Computed properties of Ta4AlPb (I422)

This crystal was derived from Ta4AlGe (I422; itself a constructed crystal) by replacing Ge by Pb.

How was it computed?
r2SCAN: meta-GGA DFT (our DFT code), gave the structure
HSE06: hybrid DFT (our DFT code), relaxed for itself
PBEsol: plane-wave DFT (VASP), relaxed for itself
PET-OMAD-S: machine-learned potential, relaxed for itself

Computing times, on virtual CPUs of a shared AMD EPYC server
Method | k-points | One run
r2SCAN (our DFT code) | 9×9×9 | 51 s on 1 CPU
r2SCAN (VASP) | 9×9×9 | not given
PBEsol (VASP) | 9×9×9 | not given
r2SCAN+SOC (our DFT code) | 9×9×9 | 2 min on 1 CPU
HSE06 (our DFT code) | 7×7×7 | 92 s on 4 CPUs
PET-OMAD-S | n/a | under 1 s on 1 CPU
One run is the wall time to compute the 6-atom cell from scratch, at fixed geometry with those k-points, plus any analysis of its bands, orbitals and charges, which differs between methods.

HSE06 tends to make a metal's bands too wide and its moments too large, so a GGA is often nearer to measurement. The density of states is a broadened average over interpolated bands, and can be 20% or more from the value at the Fermi level itself.

Where are the atoms?
The crystal is tetragonal (I422). Its primitive cell in POSCAR format:
Ta4AlPb
1.0
-3.2314 3.2314 2.6839
3.2314 -3.2314 2.6839
3.2314 3.2314 -2.6839
Al Pb Ta
1 1 4
Direct
0 0 0
0.5 0.5 0
0.8995 0.3995 0.799
0.3995 0.6005 0.5
0.6005 0.1005 0.201
0.1005 0.8995 0.5

What does the calculation predict?
Method | Formation energy (eV/atom) | Volume per atom (Å³) | Bulk modulus (GPa) | Density of states at E_F (states/eV per atom)
r2SCAN | 0.269 | 18.68 | n/a | 0.69
HSE06 | 0.219 | 18.60 | n/a | 0.51
PBEsol | 0.308 | 18.40 | n/a | 0.77
PET-OMAD-S | 0.292 | 18.47 | 166 | n/a

It has no band gap in r2SCAN, and the states at the Fermi level are mainly Ta d. It has none in HSE06 either.

What is known of its stability?
At 0 K, PET-OMAD-S finds no imaginary vibration in a supercell of 48 atoms. In r2SCAN it is unstable against its elements.